Relaxed point defects in Te4Ga2AlIn (P3m1)

Each is one defect in a periodic cell, named by the atoms that it adds and removes. Nearby atoms may have rearranged, and its site needn't be the most stable one. Unless it was free, the lattice is the bulk crystal's, which may come from another functional.

Al in place of one Te atom (Al8Ga14In7Te27, charge +1), relaxed in r2SCAN+rVV10:
56
Lattice="8.247 7.1421 0 -2.0618 10.7132 0 0 0 17.3279" pbc="T T T"
Te 0.108 4.693 1.73
Te 4.231 4.728 1.679
Te 2.148 8.283 1.673
Te 0.06 11.846 1.693
Te 4.214 11.842 1.707
Te 6.282 15.406 1.695
Te 6.281 8.246 1.757
Ga 0.078 9.46 2.939
Ga 2.076 13.074 2.929
Ga 0.087 2.319 2.979
Ga 6.277 5.838 2.984
Ga 2.192 5.92 2.951
Ga 4.173 9.452 2.954
Ga 6.274 13.051 2.955
Ga 0.075 2.332 5.405
Ga 2.147 5.917 5.386
Ga 6.268 5.889 5.416
Ga 0.079 9.469 5.375
Ga 4.192 9.476 5.389
Ga 2.14 13.052 5.372
Ga 6.262 13.054 5.389
Te 0.093 4.723 6.615
Te 4.206 4.702 6.635
Te 2.15 8.288 6.636
Te 6.264 8.281 6.624
Te 0.098 11.845 6.611
Te 4.211 11.858 6.618
Te 6.289 15.422 6.643
Te -0.028 2.409 10.018
Te 2.011 5.962 10.228
Te 6.172 5.993 10.222
Te -0.032 9.582 10.212
Te 2.017 13.166 10.247
Te 4.093 9.523 10.295
Te 6.15 13.092 10.268
Al -0.017 4.682 11.437
Al 1.998 8.337 11.45
Al 6.268 8.39 11.447
Al -0.095 11.994 11.411
Al 6.179 15.497 11.429
Al 4.115 4.842 11.482
Al 4.058 11.929 11.469
In -0.009 4.268 14.099
In 4.156 4.966 14.14
In 1.841 8.263 14.1
In 6.701 8.592 14.103
In 3.951 11.914 14.114
In -0.309 12.149 14.115
In 6.204 15.561 14.085
Te 4.199 9.386 15.419
Te 6.219 13.016 15.46
Te 1.872 5.831 15.597
Te 6.292 6.149 15.606
Te -0.052 9.699 15.628
Te 1.919 13.229 15.585
Al 6.223 10.614 17.092

Al in place of one Te atom (Al8Ga14In7Te27, charge +3), relaxed in r2SCAN+rVV10:
56
Lattice="8.247 7.1421 0 -2.0618 10.7132 0 0 0 17.3279" pbc="T T T"
Te 4.091 11.911 1.541
Te 0.034 4.639 1.63
Te 4.196 4.812 1.558
Te 2.098 8.332 1.56
Te 6.326 8.407 1.65
Te -0.067 11.96 1.637
Te 6.233 15.426 1.552
Ga 6.274 5.912 2.815
Ga 2.139 5.969 2.812
Ga 0.006 9.464 2.811
Ga 4.098 9.579 2.815
Ga 6.127 13.062 2.807
Ga 2.091 13.178 2.811
Ga 0.033 2.393 3.1
Ga 2.052 5.944 5.259
Ga 6.212 5.988 5.259
Ga 4.171 9.521 5.263
Ga 0.019 9.566 5.254
Ga 2.047 13.093 5.258
Ga 6.223 13.082 5.254
Ga 0.024 2.391 5.513
Te 4.156 4.772 6.456
Te 2.094 8.336 6.452
Te 4.152 11.915 6.464
Te 6.226 15.476 6.456
Te 0.027 4.822 6.586
Te 6.176 8.307 6.586
Te 0.077 11.879 6.588
Te -0.019 2.37 10.12
Te 2.021 5.958 10.303
Te 6.188 5.958 10.339
Te 6.116 13.07 10.312
Te -0.025 9.545 10.368
Te 4.097 9.509 10.358
Te 2.006 13.103 10.373
Al -0.035 4.681 11.415
Al 4.105 4.799 11.548
Al 6.254 8.374 11.473
Al -0.112 11.96 11.528
Al 2.037 8.317 11.564
Al 4.074 11.89 11.585
Al 6.181 15.436 11.556
In -0.046 4.615 14.112
In 4.121 4.877 14.198
In 2.03 8.304 14.215
In 6.427 8.417 14.185
In 4.003 11.845 14.239
In 6.241 15.391 14.207
In -0.297 12.08 14.255
Te 1.914 5.85 15.692
Te 6.276 6.009 15.672
Te 4.225 9.399 15.677
Te -0.028 9.619 15.682
Te 6.19 12.94 15.684
Te 1.923 13.177 15.669
Al 0.031 2.341 17.023

Al in place of one Te atom (Al8Ga14In7Te27, charge -3), loosely relaxed in r2SCAN+rVV10:
56
Lattice="8.247 7.1421 0 -2.0618 10.7132 0 0 0 17.3279" pbc="T T T"
Te 0.038 4.758 1.773
Te 4.15 4.756 1.779
Te 2.053 8.37 1.816
Te 6.235 8.36 1.793
Te 0.03 11.92 1.811
Te 4.132 11.906 1.758
Te 6.228 15.52 1.793
Ga 2.08 5.969 3.007
Ga 6.189 5.971 3.007
Ga 4.14 9.537 3.009
Ga 6.189 13.109 2.961
Ga 0.036 2.399 3.18
Ga -0.005 9.587 3.226
Ga 2.065 13.096 3.179
Ga 2.088 5.97 5.443
Ga 6.182 5.985 5.445
Ga 4.133 9.534 5.446
Ga 6.193 13.11 5.389
Ga 0.325 2.242 5.647
Ga -0.023 9.91 5.712
Ga 1.804 12.926 5.657
Te 0.015 4.823 6.623
Te 4.156 4.785 6.643
Te 2.091 8.328 6.639
Te 6.217 8.371 6.631
Te 4.192 11.906 6.635
Te 6.164 15.454 6.637
Al 0.035 11.963 7.149
Te 2.019 13.099 10.033
Te -0.031 2.368 10.056
Te -0.03 9.491 10.109
Te 2.034 5.932 10.18
Te 6.153 5.958 10.181
Te 4.074 9.514 10.16
Te 6.168 13.098 10.157
Al -0.016 11.904 11.279
Al -0.034 4.714 11.393
Al 4.123 4.732 11.408
Al 2.027 8.311 11.413
Al 6.163 8.369 11.403
Al 4.08 11.927 11.363
Al 6.178 15.476 11.403
In -0.028 11.923 13.96
In 4.095 11.9 14.019
In -0.021 4.762 14.051
In 4.11 4.795 14.066
In 2.053 8.326 14.071
In 6.15 8.323 14.062
In 6.162 15.497 14.06
Te -0.015 2.371 15.538
Te -0.023 9.563 15.531
Te 2.014 13.086 15.519
Te 6.141 13.101 15.54
Te 2.02 5.95 15.592
Te 6.162 5.956 15.607
Te 4.096 9.545 15.575

Al in place of one Te atom (Al8Ga14In7Te27, charge +2, atomic moments summing to 0.5 μB), relaxed in r2SCAN+rVV10:
56
Lattice="8.247 7.1421 0 -2.0618 10.7132 0 0 0 17.3279" pbc="T T T"
Te 4.19 4.804 1.589
Te 2.1 8.332 1.591
Te 4.113 11.913 1.588
Te 6.237 15.444 1.591
Te 0.043 4.69 1.701
Te 6.29 8.385 1.699
Te -0.021 11.943 1.706
Ga 6.257 5.911 2.866
Ga 2.145 5.977 2.867
Ga 0.017 9.465 2.865
Ga 4.099 9.573 2.866
Ga 6.143 13.086 2.862
Ga 2.111 13.173 2.866
Ga 0.027 2.391 3.095
Ga 2.074 5.952 5.309
Ga 6.213 5.967 5.309
Ga 0.017 9.537 5.306
Ga 4.149 9.534 5.312
Ga 2.077 13.101 5.31
Ga 6.209 13.088 5.307
Ga 0.025 2.39 5.506
Te 4.159 4.768 6.53
Te 2.095 8.337 6.525
Te 4.157 11.911 6.546
Te 6.222 15.471 6.532
Te 0.031 4.816 6.603
Te 6.179 8.314 6.598
Te 0.078 11.88 6.595
Te -0.023 2.382 10.044
Te 6.189 5.938 10.276
Te 2.024 5.955 10.272
Te -0.037 9.534 10.31
Te 4.079 9.52 10.295
Te 2.013 13.121 10.328
Te 6.113 13.067 10.29
Al -0.035 4.675 11.401
Al 6.244 8.366 11.393
Al 4.113 4.81 11.527
Al 2.029 8.321 11.521
Al -0.11 11.96 11.462
Al 6.179 15.437 11.534
Al 4.063 11.889 11.558
In -0.062 4.393 14.087
In 6.506 8.485 14.08
In 4.134 4.915 14.182
In 2.009 8.304 14.177
In 3.969 11.839 14.217
In -0.388 12.149 14.166
In 6.253 15.371 14.19
Te 1.867 5.828 15.628
Te 6.305 6.068 15.619
Te 4.249 9.371 15.608
Te -0.035 9.673 15.63
Te 6.198 12.899 15.631
Te 1.886 13.187 15.617
Al 0.063 2.362 17.015

Al in place of one Te atom (Al8Ga14In7Te27, charge -2, atomic moments summing to 0.3 μB), relaxed in r2SCAN+rVV10:
56
Lattice="8.247 7.1421 0 -2.0618 10.7132 0 0 0 17.3279" pbc="T T T"
Te 0.04 4.759 1.793
Te 4.168 4.756 1.798
Te 2.071 8.361 1.818
Te 6.234 8.375 1.801
Te 4.143 11.914 1.785
Te 6.23 15.518 1.803
Te 0.041 11.924 1.886
Ga 2.092 5.962 3.013
Ga 6.204 5.989 3.015
Ga 4.14 9.542 3.025
Ga 6.2 13.115 2.993
Ga 0.018 2.412 3.191
Ga 0.01 9.543 3.21
Ga 2.102 13.115 3.191
Ga 2.111 5.947 5.448
Ga 6.201 13.113 5.417
Ga 6.206 6.013 5.45
Ga 4.119 9.541 5.459
Ga 0.193 2.329 5.658
Ga -0.004 9.723 5.684
Ga 1.957 13.012 5.663
Te 4.195 4.805 6.673
Te 0.027 4.851 6.668
Te 2.107 8.295 6.67
Te 6.191 8.383 6.672
Te 4.218 11.902 6.685
Te 6.158 15.45 6.672
Al 0.043 11.932 6.788
Te -0.046 2.374 10.111
Te 2.015 5.947 10.143
Te 6.143 5.951 10.15
Te -0.04 9.52 10.108
Te 4.076 9.521 10.14
Te 2.011 13.089 10.083
Te 6.145 13.094 10.144
Al -0.037 4.745 11.387
Al 4.091 4.747 11.375
Al 2.023 8.328 11.384
Al 6.148 8.338 11.388
Al -0.03 11.902 11.351
Al 4.078 11.91 11.372
Al 6.165 15.476 11.382
In -0.03 4.752 14.045
In 4.095 4.763 14.033
In 2.025 8.334 14.042
In 6.157 8.335 14.044
In -0.032 11.906 14.019
In 4.079 11.91 14.03
In 6.164 15.49 14.039
Te 2.023 5.95 15.547
Te 6.148 5.954 15.55
Te 4.082 9.529 15.543
Te 2.007 13.094 15.543
Te 6.141 13.1 15.533
Te -0.028 2.372 15.553
Te -0.037 9.536 15.552

Te in place of one In atom (Al7Ga14In6Te29, charge +1), relaxed in r2SCAN+rVV10:
56
Lattice="8.247 7.1421 0 -2.0618 10.7132 0 0 0 17.3279" pbc="T T T"
Te 0.013 4.738 1.735
Te 4.154 4.74 1.749
Te 2.096 8.331 1.732
Te 0.026 11.909 1.745
Te 6.239 8.343 1.761
Te 4.122 11.899 1.755
Te 6.215 15.465 1.753
Ga 0.032 2.384 3.011
Ga 2.066 5.949 2.956
Ga 6.205 5.947 2.978
Ga 0.023 9.526 2.968
Ga 4.137 9.516 2.982
Ga 2.06 13.086 3.008
Ga 6.189 13.082 2.974
Ga 0.02 2.379 5.443
Ga 2.068 5.945 5.393
Ga 6.198 5.946 5.412
Ga 0.015 9.52 5.402
Ga 4.137 9.516 5.416
Ga 2.067 13.083 5.438
Ga 6.198 13.077 5.408
Te 2.083 8.316 6.646
Te 6.216 15.46 6.639
Te 0.03 4.763 6.666
Te 4.141 4.759 6.652
Te 6.211 8.321 6.661
Te 0.025 11.882 6.686
Te 4.151 11.892 6.662
Te 6.178 5.892 10.137
Te 4.065 9.455 10.14
Te -0.095 2.417 10.243
Te 6.169 13.106 10.167
Te 2.041 5.928 10.309
Te -0.028 9.403 10.284
Te 2.081 13.115 10.263
Al -0.041 11.825 11.176
Al 6.11 8.241 11.381
Al 4.181 11.818 11.367
Al -0.058 4.818 11.538
Al 4.153 4.812 11.531
Al 6.094 15.425 11.541
Al 2.106 8.3 11.579
Te 2.006 2.402 13.52
In 6.083 8.192 14.033
In 4.243 11.787 14.003
In 4.228 4.949 14.2
In -0.167 5.007 14.208
In 2.022 8.415 14.241
In 6.239 15.595 14.199
Te -0.022 2.371 15.418
Te 2.022 12.998 15.363
Te 0.004 9.706 15.58
Te 2.033 5.961 15.684
Te 4.223 9.529 15.663
Te 5.977 13.197 15.716
Te 6.229 6.012 15.793

Te in place of one In atom (Al7Ga14In6Te29, charge -1), loosely relaxed in r2SCAN+rVV10:
56
Lattice="8.247 7.1421 0 -2.0618 10.7132 0 0 0 17.3279" pbc="T T T"
Te 4.143 4.733 1.742
Te 0.011 4.784 1.748
Te 2.086 8.318 1.717
Te 6.189 8.3 1.745
Te 4.13 11.897 1.745
Te 6.193 15.465 1.742
Te 0.036 11.905 1.77
Ga -0.008 2.385 2.953
Ga 6.187 5.936 2.989
Ga 2.07 5.952 2.969
Ga 0.011 9.505 2.962
Ga 4.125 9.501 2.967
Ga 2.078 13.087 3.014
Ga 6.177 13.098 2.984
Ga 0.002 2.387 5.387
Ga 2.077 5.959 5.396
Ga 6.208 5.952 5.415
Ga 0.017 9.491 5.398
Ga 4.147 9.502 5.396
Ga 2.093 13.097 5.443
Ga 6.208 13.09 5.414
Te 0.018 11.884 6.628
Te 0.04 4.756 6.654
Te 4.147 4.782 6.658
Te 2.1 8.323 6.662
Te 6.221 8.33 6.66
Te 4.176 11.871 6.653
Te 6.211 15.465 6.669
Te 2.334 13.226 9.922
Te -0.032 2.435 10.106
Te 0.1 9.467 10.087
Te 6.267 6.027 10.297
Te 4.2 9.465 10.313
Te 6.313 13.145 10.302
Te 2.05 5.922 10.385
Al 0.241 11.982 10.892
Al 4.203 11.928 11.372
Al 4.208 4.735 11.457
Al 6.292 15.561 11.523
Al 2.083 8.358 11.561
Al 6.335 8.365 11.614
Al 0.034 4.659 11.67
Te 1.723 1.907 13.28
In 4.024 11.902 14.003
In 4.086 4.73 14.095
In 1.873 8.463 14.211
In 6.275 15.675 14.184
In -0.203 4.67 14.347
In 6.299 8.423 14.306
Te 1.638 12.87 15.239
Te 2.005 5.968 15.54
Te 6.089 5.934 15.626
Te 4.057 9.582 15.569
Te 5.915 13.237 15.58
Te -0.062 9.554 15.849
Te -0.229 2.508 16.1

Te in place of one In atom (Al7Ga14In6Te29, charge -3), loosely relaxed in r2SCAN+rVV10:
56
Lattice="8.247 7.1421 0 -2.0618 10.7132 0 0 0 17.3279" pbc="T T T"
Te 0.012 4.799 1.706
Te 4.122 4.787 1.711
Te 2.072 8.347 1.669
Te 6.174 8.316 1.705
Te 4.154 11.888 1.693
Te 6.18 15.476 1.678
Te 0.006 11.908 1.765
Ga -0.036 2.41 2.935
Ga 2.064 5.99 2.949
Ga -0.01 9.496 2.936
Ga 4.115 9.516 2.947
Ga 2.089 13.106 2.935
Ga 6.176 13.111 2.938
Ga 6.183 5.95 2.951
Ga -0.042 2.407 5.374
Ga 6.178 5.943 5.378
Ga 2.055 5.988 5.376
Ga -0.009 9.485 5.379
Ga 4.111 9.507 5.377
Ga 2.086 13.114 5.374
Ga 6.174 13.11 5.373
Te 0.004 4.792 6.627
Te 4.118 4.781 6.634
Te 6.177 8.315 6.637
Te 0.004 11.904 6.568
Te 4.148 11.888 6.629
Te 2.073 8.338 6.673
Te 6.176 15.472 6.659
Te -0.176 2.467 9.861
Te 2.246 13.188 9.885
Te 0.01 9.461 10.029
Te 2.034 5.905 10.439
Te 6.195 5.97 10.392
Te 4.111 9.534 10.434
Te 6.186 13.116 10.435
Al 0.011 12.032 10.838
Al 6.347 8.398 11.537
Al 0.005 4.539 11.587
Al 4.121 4.58 11.553
Al 1.963 8.383 11.567
Al 4.001 12.001 11.575
Al 6.289 15.568 11.571
Te -0.035 12.449 13.238
In 0 4.464 14.242
In 4.066 4.457 14.197
In 6.476 8.429 14.198
In 1.857 8.478 14.214
In 6.391 15.66 14.237
In 3.908 12.059 14.261
Te 2.043 5.947 15.482
Te 6.139 5.967 15.484
Te 4.141 9.515 15.453
Te 6.21 13.154 15.501
Te 0.024 9.676 15.875
Te -0.155 2.438 16.128
Te 2.189 13.189 16.117

Te in place of one In atom (Al7Ga14In6Te29, charge -2, atomic moments summing to 0.6 μB), loosely relaxed in r2SCAN+rVV10:
56
Lattice="8.247 7.1421 0 -2.0618 10.7132 0 0 0 17.3279" pbc="T T T"
Te 0.007 4.792 1.709
Te 4.132 4.754 1.7
Te 2.088 8.328 1.679
Te 6.179 8.307 1.713
Te 4.135 11.896 1.688
Te 6.175 15.473 1.699
Te 0.013 11.904 1.77
Ga -0.03 2.402 2.937
Ga 2.065 5.964 2.939
Ga 0 9.493 2.936
Ga 4.12 9.512 2.943
Ga 6.166 13.102 2.941
Ga 6.174 5.939 2.959
Ga 2.084 13.095 2.957
Ga -0.018 2.402 5.376
Ga 6.186 5.949 5.387
Ga 2.073 5.97 5.368
Ga 0.003 9.494 5.377
Ga 4.131 9.526 5.376
Ga 2.09 13.108 5.392
Ga 6.181 13.101 5.376
Te 0.021 4.786 6.623
Te 4.131 4.778 6.641
Te 2.091 8.333 6.641
Te 6.196 8.328 6.634
Te 0.013 11.899 6.591
Te 4.156 11.892 6.643
Te 6.193 15.469 6.646
Te 2.257 13.208 9.929
Te -0.103 2.47 9.964
Te 0.047 9.463 10.031
Te 2.048 5.939 10.435
Te 6.233 6.008 10.374
Te 4.148 9.517 10.396
Te 6.228 13.146 10.391
Al 0.09 11.997 10.903
Al 4.17 4.668 11.514
Al 4.083 11.978 11.499
Al 0.005 4.611 11.613
Al 2 8.403 11.57
Al 6.353 8.41 11.578
Al 6.312 15.585 11.559
Te 1.834 1.626 13.34
In 4.104 4.61 14.154
In 1.866 8.503 14.22
In 3.978 11.994 14.157
In 6.373 15.679 14.224
In -0.07 4.537 14.28
In 6.414 8.435 14.253
Te 2.036 5.971 15.486
Te 4.122 9.54 15.51
Te 6.101 13.192 15.532
Te 6.147 5.95 15.555
Te 1.879 13.008 15.698
Te -0.001 9.527 15.962
Te -0.196 2.482 16.139

Te in place of one Ga atom (Al7Ga13In7Te29, charge +1), relaxed in r2SCAN+rVV10:
56
Lattice="8.247 7.1421 0 -2.0618 10.7132 0 0 0 17.3279" pbc="T T T"
Te 4.129 4.668 1.686
Te 0.067 5.236 1.655
Te 5.807 8.204 1.678
Te 2.05 8.257 1.712
Te 0.477 11.661 1.687
Te 4.268 11.93 1.706
Te 6.151 15.562 1.725
Te 0.033 2.359 2.536
Ga 6.099 5.871 2.987
Ga 2.21 5.954 3.036
Ga 0.025 9.395 3.019
Ga 3.997 9.604 3.006
Ga 2.249 13.092 3.025
Ga 6.182 13.214 3.026
Ga 0.012 2.389 5.328
Ga 6.175 5.909 5.416
Ga 0.023 9.451 5.44
Ga 4.063 9.558 5.431
Ga 2.141 13.121 5.446
Ga 6.166 13.136 5.449
Ga 2.135 5.969 5.455
Te 6.216 8.353 6.533
Te 0.012 11.906 6.535
Te 0.034 4.735 6.568
Te 4.161 4.754 6.734
Te 2.092 8.32 6.741
Te 4.16 11.895 6.725
Te 6.198 15.491 6.712
Te -0.034 2.372 10.228
Te 2.022 5.945 10.243
Te 6.16 5.96 10.232
Te -0.032 9.529 10.24
Te 4.099 9.513 10.24
Te 2.02 13.086 10.232
Te 6.161 13.087 10.239
Al -0.024 4.741 11.491
Al 4.109 4.758 11.464
Al 2.039 8.33 11.477
Al 6.172 8.332 11.494
Al -0.031 11.905 11.491
Al 4.099 11.899 11.468
Al 6.164 15.47 11.474
In -0.02 4.745 14.15
In 4.114 4.757 14.114
In 2.037 8.33 14.13
In 4.102 11.903 14.12
In 6.165 15.472 14.127
In 6.169 8.334 14.153
In -0.032 11.903 14.15
Te 2.049 5.945 15.615
Te 6.157 5.943 15.63
Te -0.032 9.511 15.63
Te 4.086 9.529 15.627
Te 2.037 13.095 15.617
Te 6.153 13.094 15.624
Te -0.03 2.377 15.682

Te in place of one Ga atom (Al7Ga13In7Te29, charge -1), relaxed in r2SCAN+rVV10:
56
Lattice="8.247 7.1421 0 -2.0618 10.7132 0 0 0 17.3279" pbc="T T T"
Te 5.999 8.23 1.536
Te -0.018 4.781 1.708
Te 0.07 11.864 1.678
Te 4.114 4.698 1.802
Te 2.026 8.303 1.816
Te 4.133 11.979 1.794
Te 6.224 15.528 1.836
Ga -0.152 2.282 2.586
Ga 4.107 9.553 2.923
Ga 6.148 5.974 3.002
Ga 2.05 5.892 3.062
Ga 0.008 9.582 3.117
Ga 2.013 13.069 3.097
Ga 6.22 13.127 3.068
Te 0.18 1.565 5.03
Ga 4.124 9.609 5.339
Ga 6.141 5.925 5.436
Ga 2.05 5.869 5.495
Ga 2.095 13.004 5.55
Ga 6.413 13.121 5.494
Ga 0.052 9.651 5.571
Te 2.224 8.27 6.591
Te 6.138 8.35 6.582
Te 4.328 11.94 6.603
Te 4.147 4.699 6.683
Te 6.187 15.554 6.658
Te 0.083 4.953 6.889
Te 0.62 11.629 7.207
Te -0.044 2.413 10.184
Te 2.036 5.991 10.188
Te 6.146 6.003 10.201
Te -0.053 9.531 10.231
Te 4.081 9.567 10.179
Te 6.142 13.132 10.175
Te 2.041 13.163 10.236
Al -0.029 4.803 11.416
Al 2.045 8.359 11.437
Al 6.147 8.383 11.444
Al -0.03 11.938 11.425
Al 4.107 11.943 11.438
Al 6.135 15.491 11.448
Al 4.097 4.828 11.463
In -0.041 4.813 14.076
In 4.078 4.8 14.105
In 2.023 8.361 14.088
In 6.128 8.357 14.099
In -0.038 11.929 14.076
In 4.086 11.938 14.087
In 6.135 15.49 14.091
Te -0.047 2.421 15.564
Te 2.006 5.988 15.6
Te 6.141 5.969 15.598
Te -0.056 9.546 15.576
Te 4.061 9.564 15.594
Te 2.01 13.122 15.582
Te 6.135 13.122 15.6

Te in place of one Ga atom (Al7Ga13In7Te29, charge -3), loosely relaxed in r2SCAN+rVV10:
56
Lattice="8.247 7.1421 0 -2.0618 10.7132 0 0 0 17.3279" pbc="T T T"
Te 0.183 11.788 1.383
Te 0.002 4.772 1.63
Te 6.06 8.215 1.56
Te 4.121 4.672 1.947
Te 2.132 8.251 1.905
Te 4.161 11.877 1.94
Te 6.192 15.471 1.889
Ga 0.045 2.221 2.469
Ga 0.064 9.611 3.005
Ga 1.985 5.826 3.139
Ga 6.168 6.016 3.115
Ga 4.225 9.457 3.14
Ga 1.914 12.945 3.099
Ga 6.276 13.056 3.106
Te 0.494 1.921 4.897
Ga -0.298 10.122 5.382
Ga 6.367 13.123 5.541
Ga 1.943 5.932 5.582
Ga 6.092 6.107 5.561
Ga 4.168 9.467 5.599
Ga 1.836 12.963 5.557
Te 1.915 8.396 6.477
Te 4.076 4.679 6.611
Te 4.234 11.975 6.587
Te 6.176 15.626 6.576
Te -0.001 4.938 6.983
Te 5.85 8.174 7.097
Te 0.546 11.639 7.396
Te 2.073 5.99 10.128
Te 4.072 9.594 10.121
Te 6.149 13.122 10.133
Te -0.019 2.409 10.156
Te 6.182 5.963 10.168
Te -0.046 9.503 10.229
Te 2.06 13.166 10.212
Al -0.002 4.815 11.359
Al 4.125 4.834 11.434
Al 2.078 8.348 11.392
Al 6.139 8.377 11.355
Al -0.004 11.927 11.39
Al 4.118 11.945 11.421
Al 6.139 15.453 11.445
In -0.007 4.827 14.025
In 2.083 8.34 14.042
In 6.144 8.345 14.019
In 0.012 11.922 14.042
In 4.125 4.804 14.071
In 4.132 11.924 14.068
In 6.156 15.456 14.077
Te -0.027 2.414 15.491
Te -0.009 9.519 15.522
Te 2.045 5.975 15.573
Te 6.179 5.985 15.573
Te 4.106 9.544 15.575
Te 2.061 13.129 15.555
Te 6.176 13.1 15.604

Te in place of one Ga atom (Al7Ga13In7Te29, charge -2, atomic moments summing to 0.6 μB), loosely relaxed in r2SCAN+rVV10:
56
Lattice="8.247 7.1421 0 -2.0618 10.7132 0 0 0 17.3279" pbc="T T T"
Te 0.135 11.831 1.496
Te 6.029 8.225 1.554
Te -0.014 4.775 1.67
Te 4.119 4.679 1.879
Te 2.088 8.278 1.874
Te 4.131 11.932 1.882
Te 6.204 15.503 1.864
Ga -0.036 2.239 2.523
Ga 0.039 9.611 3.039
Ga 2.015 5.852 3.1
Ga 6.153 5.999 3.065
Ga 4.174 9.51 3.052
Ga 1.942 13.004 3.111
Ga 6.243 13.093 3.084
Te 0.331 1.728 4.96
Ga 1.98 5.91 5.536
Ga 6.098 6.043 5.504
Ga 4.145 9.523 5.488
Ga -0.186 9.933 5.46
Ga 6.394 13.133 5.513
Ga 1.998 12.987 5.576
Te 2.037 8.339 6.531
Te 4.101 4.708 6.647
Te 4.29 11.962 6.595
Te 6.157 15.594 6.615
Te 0.031 4.955 6.945
Te 6.008 8.283 6.863
Te 0.584 11.649 7.31
Te 2.061 5.982 10.149
Te 4.082 9.566 10.141
Te -0.028 2.408 10.173
Te 6.166 5.98 10.178
Te -0.047 9.508 10.229
Te 6.153 13.12 10.151
Te 2.057 13.157 10.224
Al -0.007 4.806 11.387
Al 4.117 4.825 11.446
Al 2.066 8.344 11.411
Al 6.148 8.373 11.402
Al -0.013 11.924 11.406
Al 4.121 11.93 11.419
Al 6.138 15.467 11.443
In -0.016 4.817 14.05
In 4.109 4.802 14.087
In 2.06 8.344 14.062
In 6.138 8.347 14.063
In -0.011 11.92 14.057
In 4.116 11.922 14.066
In 6.147 15.473 14.082
Te -0.032 2.415 15.527
Te -0.026 9.525 15.547
Te 2.032 5.978 15.59
Te 6.164 5.973 15.592
Te 4.083 9.555 15.585
Te 2.045 13.12 15.558
Te 6.159 13.106 15.594

Te in place of one Al atom (Al6Ga14In7Te29, charge +1), loosely relaxed in r2SCAN+rVV10:
56
Lattice="8.247 7.1421 0 -2.0618 10.7132 0 0 0 17.3279" pbc="T T T"
Te 0.037 4.762 1.768
Te 4.158 4.76 1.783
Te 2.103 8.318 1.791
Te 6.222 8.322 1.764
Te 0.032 11.888 1.754
Te 4.161 11.886 1.765
Te 6.213 15.458 1.794
Ga 0.02 2.382 2.991
Ga 2.078 5.941 3.023
Ga 6.205 5.956 3.021
Ga 0.022 9.512 3.012
Ga 4.156 9.517 3.014
Ga 2.085 13.083 2.99
Ga 6.202 13.074 3.015
Ga 0.044 2.382 5.422
Ga 0.029 9.519 5.445
Ga 2.069 13.081 5.418
Ga 2.077 5.944 5.462
Ga 6.212 5.945 5.461
Ga 4.147 9.515 5.453
Ga 6.196 13.083 5.451
Te 0.024 4.741 6.695
Te 4.158 4.735 6.684
Te 2.101 8.322 6.688
Te 6.251 8.345 6.684
Te 0.037 11.898 6.679
Te 4.131 11.9 6.68
Te 6.225 15.463 6.679
Te 2.052 5.965 10.1
Te 6.221 6.034 10.06
Te 4.106 9.525 10.125
Te 6.022 13.153 10.106
Te -0.032 2.437 10.206
Te -0.021 9.594 10.169
Te 2.024 13.112 10.271
Al -0.094 4.906 11.298
Al 4.193 4.891 11.319
Al 1.962 8.369 11.289
Al 6.237 15.552 11.299
Al 6.125 8.326 11.407
Al 4.127 11.845 11.443
Te 2.003 2.417 12.206
In 2.104 8.3 13.941
In 6.077 15.453 13.948
In -0.031 4.874 13.966
In 4.16 4.886 13.984
In 6.123 8.312 14.066
In 4.134 11.807 14.085
In -0.034 11.824 14.937
Te 2.051 5.935 15.508
Te 6.135 13.107 15.54
Te -0.197 2.541 15.62
Te 6.208 5.968 15.597
Te -0.032 9.241 15.601
Te 4.048 9.465 15.605
Te 2.196 13.239 15.604

Te in place of one Al atom (Al6Ga14In7Te29, charge -1), loosely relaxed in r2SCAN+rVV10:
56
Lattice="8.247 7.1421 0 -2.0618 10.7132 0 0 0 17.3279" pbc="T T T"
Te 0 4.767 1.737
Te 4.138 4.757 1.742
Te 2.099 8.333 1.737
Te 6.196 8.325 1.73
Te 4.138 11.904 1.736
Te 0.013 11.915 1.759
Te 6.166 15.461 1.764
Ga -0.016 2.392 2.986
Ga 2.057 5.954 2.966
Ga 6.172 5.961 2.996
Ga 0.001 9.515 2.957
Ga 4.138 9.527 2.98
Ga 2.077 13.1 2.997
Ga 6.177 13.088 3
Ga 0.003 2.399 5.421
Ga 2.056 5.977 5.389
Ga 6.201 5.991 5.419
Ga 0.012 9.542 5.387
Ga 4.139 9.527 5.404
Ga 2.086 13.112 5.429
Ga 6.214 13.104 5.431
Te 4.133 4.81 6.621
Te 2.076 8.349 6.647
Te 0.023 11.91 6.642
Te 4.168 11.891 6.642
Te 0.038 4.776 6.666
Te 6.205 8.352 6.67
Te 6.219 15.501 6.655
Te 2.405 13.351 9.684
Te -0.072 2.441 10.081
Te 2.059 5.996 10.165
Te 6.209 6.102 10.23
Te 6.326 13.239 10.192
Te 4.032 9.593 10.269
Te -0.045 9.776 10.363
Al 4.174 4.697 11.216
Al 4.083 12.113 11.234
Al 0.041 4.695 11.335
Al 1.976 8.36 11.434
Al 6.233 8.503 11.372
Al 6.162 15.575 11.479
Te 0.78 11.604 12.328
In 4.049 4.646 13.896
In 4.036 11.903 13.896
In -0.016 4.691 13.997
In 6.102 8.307 14.017
In 1.918 8.258 14.075
In 6.138 15.422 14.127
In -0.179 11.619 14.909
Te 2.056 5.83 15.52
Te 6.056 5.896 15.5
Te 3.994 9.535 15.454
Te 6.109 12.977 15.511
Te 2.078 13.099 15.633
Te -0.237 2.418 15.715
Te -0.081 9.109 15.933
